Relaxed structures: F-43m CdTe(110) on R-3 CaPtF6(01-12)

4 cells of CdTe(110) on 4 of CaPtF6(01-12), with [1-1-2] along [20-2-1]; the film is strained by +1.7% and −4.5% in the plane and +1.3% along its normal. The learned potential PET-MAD placed the film on the substrate, for up to three pairs of terminations. DFT then relaxed up to 6 Å on each side of the interface, with the rest of the substrate held and the rest of the film rigid, and the same atoms of each slab alone.

The strained slab of F-43m CdTe(110) alone (40 Cd and 40 Te atoms), relaxed in r2SCAN+rVV10:
80
Lattice="5.0675 5.7775 0 -10.1351 11.555 0 0 0 34.56" pbc="T T F"
Te -0.621 3.854 6.545
Te -1.888 8.185 6.543
Te -9.49 11.076 6.545
Te -3.155 12.519 6.544
Cd -2.551 5.633 7.38
Cd 3.783 7.079 7.381
Cd -3.819 9.966 7.381
Cd -5.085 14.3 7.381
Cd 0.693 4.127 9.003
Cd -0.575 8.46 9.003
Cd -8.176 11.348 9.003
Cd -1.841 12.793 9.003
Te -4.642 5.299 9.156
Te 1.693 6.744 9.156
Te -5.908 9.633 9.156
Te -7.176 13.965 9.156
Te -0.775 3.845 11.433
Cd -3.021 5.556 11.434
Cd 3.313 7 11.434
Te -2.042 8.178 11.433
Cd -4.288 9.889 11.434
Te -9.643 11.067 11.433
Te -3.308 12.511 11.433
Cd -5.555 14.222 11.434
Cd 0.779 4.112 13.772
Te -4.575 5.289 13.772
Te 1.759 6.734 13.772
Cd -0.487 8.445 13.772
Te -5.842 9.622 13.772
Cd -8.089 11.333 13.772
Cd -1.754 12.778 13.772
Te -7.109 13.955 13.772
Te -0.775 3.845 16.11
Cd -3.021 5.556 16.111
Cd 3.313 7 16.111
Te -2.042 8.178 16.11
Cd -4.288 9.889 16.111
Te -9.643 11.067 16.11
Te -3.308 12.511 16.11
Cd -5.555 14.222 16.111
Cd 0.779 4.112 18.449
Te -4.575 5.289 18.449
Te 1.759 6.734 18.449
Cd -0.487 8.445 18.449
Te -5.842 9.622 18.449
Cd -8.089 11.333 18.449
Cd -1.754 12.778 18.449
Te -7.109 13.955 18.449
Te -0.775 3.845 20.787
Cd -3.021 5.556 20.787
Cd 3.313 7 20.787
Te -2.042 8.178 20.787
Cd -4.288 9.889 20.787
Te -9.643 11.067 20.787
Te -3.308 12.511 20.787
Cd -5.555 14.222 20.787
Cd 0.779 4.112 23.126
Te -4.575 5.289 23.126
Te 1.759 6.734 23.126
Cd -0.487 8.445 23.126
Te -5.842 9.622 23.126
Cd -8.089 11.333 23.126
Cd -1.754 12.778 23.126
Te -7.109 13.955 23.126
Te -0.842 3.854 25.405
Te -2.108 8.187 25.405
Te -9.71 11.076 25.405
Te -3.375 12.52 25.405
Cd -3.11 5.57 25.558
Cd 3.224 7.015 25.558
Cd -4.377 9.903 25.558
Cd -5.644 14.237 25.558
Cd 1.249 4.189 27.18
Cd -0.018 8.522 27.18
Cd -7.619 11.411 27.18
Cd -1.285 12.855 27.18
Te -4.423 5.298 28.016
Te 1.911 6.743 28.016
Te -5.69 9.631 28.016
Te -6.957 13.965 28.016
